Relaxed structures: I41/amd TiO2(112) on Pnma CaTiO3(010)

1 cell of TiO2(112) on 1 of CaTiO3(010), with [1-10] along [001]; the film is strained by +0.2% and −0.3% in the plane and +0.2% along its normal. The learned potential PET-MAD placed the film on the substrate, for up to three pairs of terminations. DFT then relaxed up to 6 Å on each side of the interface, with the rest of the substrate held and the rest of the film rigid, and the same atoms of each slab alone.

The interface (10 Ca, 62 O and 26 Ti atoms), relaxed in r2SCAN+rVV10:
98
Lattice="5.3625 0 0 0 5.4441 0 0 0 50.4" pbc="T T F"
O 3.027 2.587 6.91
O 5.021 5.307 6.91
Ca 2.774 0.259 7.119
Ca 5.277 2.984 7.12
O 1.096 1.595 8.526
O 1.587 4.319 8.526
Ti 0.003 0.055 8.761
Ti 2.682 2.776 8.761
O 3.775 1.091 9.074
O 4.27 3.814 9.073
O 0.396 0.098 10.721
Ca 5.337 2.506 10.746
O 2.286 2.821 10.721
Ca 2.708 5.226 10.747
O 3.803 1.143 12.304
O 4.24 3.865 12.304
Ti 0 0 12.608
Ti 2.681 2.722 12.608
O 1.122 1.579 12.912
O 1.559 4.302 12.912
Ca 2.637 0.225 14.513
O 3.089 2.623 14.513
Ca 0.044 2.947 14.513
O 4.954 5.345 14.513
O 1.122 1.579 16.114
O 1.559 4.302 16.114
Ti 0 0 16.418
Ti 2.681 2.722 16.418
O 3.803 1.143 16.722
O 4.24 3.865 16.722
O 0.408 0.099 18.323
Ca 5.319 2.497 18.323
O 2.273 2.821 18.323
Ca 2.725 5.219 18.323
O 3.807 1.137 19.904
O 4.235 3.859 19.905
Ti 5.354 0.024 20.223
Ti 2.69 2.746 20.222
O 1.125 1.567 20.536
O 1.555 4.288 20.536
Ca 2.633 0.255 22.115
O 3.139 2.6 22.118
Ca 0.046 2.977 22.115
O 4.903 5.322 22.118
O 1.117 1.548 23.657
O 1.561 4.27 23.657
Ti 0.046 0.08 23.987
Ti 2.632 2.802 23.986
O 3.623 0.936 24.325
O 4.418 3.658 24.326
O 2.729 2.702 25.839
O 5.311 5.424 25.84
Ti 3.49 1.009 26.267
Ti 4.55 3.731 26.267
O 4.732 2.007 27.149
O 3.307 4.73 27.149
O 1.993 1.177 27.646
O 0.683 3.899 27.646
Ti 0.726 2.247 28.595
Ti 1.951 4.97 28.596
O 0.653 0.451 29.567
O 2.025 3.173 29.566
O 4.686 2.499 29.928
O 3.353 5.221 29.929
Ti 4.693 0.783 30.912
Ti 3.346 3.504 30.912
O 3.36 1.787 31.894
O 4.681 4.507 31.891
O 0.676 1.09 32.271
O 1.997 3.81 32.268
Ti 2.012 2.092 33.249
Ti 0.665 4.813 33.248
O 1.999 0.372 34.228
O 0.678 3.095 34.23
O 3.357 2.399 34.607
O 4.678 5.118 34.605
Ti 3.346 0.677 35.585
Ti 4.693 3.4 35.586
O 4.681 1.68 36.565
O 3.36 4.404 36.567
O 1.997 0.983 36.942
O 0.676 3.707 36.944
Ti 0.665 1.986 37.922
Ti 2.012 4.709 37.923
O 0.642 0.274 38.884
O 2.032 2.995 38.884
O 4.698 2.35 39.267
O 3.335 5.074 39.271
Ti 4.614 0.615 40.237
Ti 3.426 3.335 40.237
O 3.356 1.671 41.27
O 4.682 4.393 41.271
O 0.613 1.037 41.512
O 2.062 3.757 41.512
Ti 1.8 1.882 42.517
Ti 0.874 4.604 42.514
O 1.923 0.368 43.503
O 0.749 3.092 43.503

The strained slab of I41/amd TiO2(112) alone (32 O and 16 Ti atoms), relaxed in r2SCAN+rVV10:
48
Lattice="5.3625 0 0 0 5.4441 0 0 0 32" pbc="T T F"
O 3.436 2.428 6.909
O 4.591 5.149 6.909
Ti 3.54 0.912 7.887
Ti 4.488 3.634 7.888
O 4.72 1.744 8.914
O 3.31 4.466 8.914
O 1.983 1.106 9.128
O 0.683 3.829 9.128
Ti 0.724 2.182 10.174
Ti 1.943 4.904 10.175
O 0.657 0.435 11.146
O 2.01 3.157 11.146
O 4.707 2.508 11.528
O 3.321 5.231 11.53
Ti 4.689 0.789 12.495
Ti 3.342 3.511 12.495
O 3.355 1.793 13.477
O 4.676 4.514 13.474
O 0.671 1.096 13.854
O 1.993 3.816 13.851
Ti 2.008 2.098 14.832
Ti 0.661 4.819 14.831
O 1.995 0.378 15.811
O 0.674 3.102 15.813
O 3.353 2.405 16.191
O 4.674 5.125 16.188
Ti 3.342 0.684 17.168
Ti 4.689 3.407 17.169
O 4.676 1.687 18.148
O 3.355 4.41 18.15
O 1.993 0.989 18.525
O 0.671 3.714 18.527
Ti 0.661 1.993 19.505
Ti 2.008 4.715 19.506
O 0.637 0.281 20.467
O 2.028 3.002 20.468
O 4.694 2.356 20.85
O 3.331 5.08 20.854
Ti 4.609 0.621 21.82
Ti 3.421 3.342 21.82
O 3.352 1.678 22.853
O 4.678 4.399 22.854
O 0.609 1.043 23.095
O 2.058 3.763 23.095
Ti 1.796 1.888 24.1
Ti 0.87 4.61 24.097
O 1.919 0.375 25.086
O 0.745 3.098 25.086

The interface (10 Ca, 62 O and 26 Ti atoms), relaxed in r2SCAN+rVV10:
98
Lattice="5.3625 0 0 0 5.4441 0 0 0 50.4" pbc="T T F"
O 3.849 1.16 6.654
O 4.197 3.883 6.651
Ti 5.262 0.09 7.01
Ti 2.783 2.813 7.01
O 1.206 1.425 7.175
O 1.479 4.148 7.177
Ca 2.592 0.178 8.678
Ca 0.092 2.899 8.679
O 3.115 2.633 8.815
O 4.931 5.353 8.815
O 1.131 1.59 10.391
O 1.552 4.312 10.392
Ti 2.668 2.653 10.73
Ti 0.013 5.375 10.732
O 3.813 1.172 11.034
O 4.233 3.894 11.034
O 0.408 0.099 12.601
Ca 5.319 2.497 12.601
O 2.273 2.821 12.601
Ca 2.725 5.219 12.601
O 3.803 1.143 14.202
O 4.24 3.865 14.202
Ti 0 0 14.506
Ti 2.681 2.722 14.506
O 1.122 1.579 14.81
O 1.559 4.302 14.81
Ca 2.637 0.225 16.411
O 3.089 2.623 16.411
Ca 0.044 2.947 16.411
O 4.954 5.345 16.411
O 1.122 1.579 18.012
O 1.559 4.302 18.012
Ti 0 0 18.316
Ti 2.681 2.722 18.316
O 3.803 1.143 18.62
O 4.24 3.865 18.62
O 0.406 0.113 20.199
Ca 5.286 2.463 20.224
O 2.233 2.807 20.224
Ca 2.717 5.259 20.235
O 4.222 3.826 21.814
O 3.815 1.183 21.882
Ti 2.649 2.751 21.996
Ti 5.346 5.435 22.267
O 1.62 4.283 22.44
O 1.196 1.59 22.518
Ca 2.682 0.318 23.996
O 4.902 5.222 23.956
Ca 0.101 2.962 24.119
O 3.416 2.366 24.829
O 1.775 4.248 25.416
O 1.06 1.502 25.584
Ti 2.438 2.639 26.327
Ti 1.083 5.434 26.708
O 2.431 0.859 27.496
O 3.801 2.878 27.733
O 1.136 3.624 27.651
O 4.94 0.137 27.775
Ti 5.08 3.861 28.776
Ti 3.705 1.193 28.899
O 5.041 2.167 29.803
O 3.691 4.933 29.806
O 2.347 1.532 30.184
O 0.978 4.244 30.255
Ti 1.014 2.511 31.176
Ti 2.361 5.234 31.177
O 1.027 0.794 32.158
O 2.348 3.514 32.155
O 3.706 0.097 32.535
O 5.027 2.817 32.532
Ti 5.042 1.099 33.513
Ti 3.695 3.82 33.513
O 3.708 2.102 34.495
O 5.029 4.823 34.492
O 1.025 1.405 34.872
O 2.346 4.125 34.869
Ti 1.014 5.129 35.849
Ti 2.361 2.407 35.85
O 2.348 0.687 36.829
O 1.027 3.411 36.831
O 3.706 2.714 37.208
O 5.027 5.434 37.206
Ti 3.695 0.993 38.186
Ti 5.042 3.716 38.187
O 5.062 2.002 39.149
O 3.672 4.725 39.148
O 2.366 1.357 39.531
O 1.002 4.081 39.535
Ti 1.093 2.342 40.501
Ti 2.281 5.066 40.502
O 1.023 0.678 41.535
O 2.349 3.4 41.535
O 3.643 0.044 41.776
O 5.092 2.764 41.776
Ti 4.83 0.889 42.781
Ti 3.904 3.611 42.778
O 3.779 2.099 43.767
O 4.953 4.819 43.767
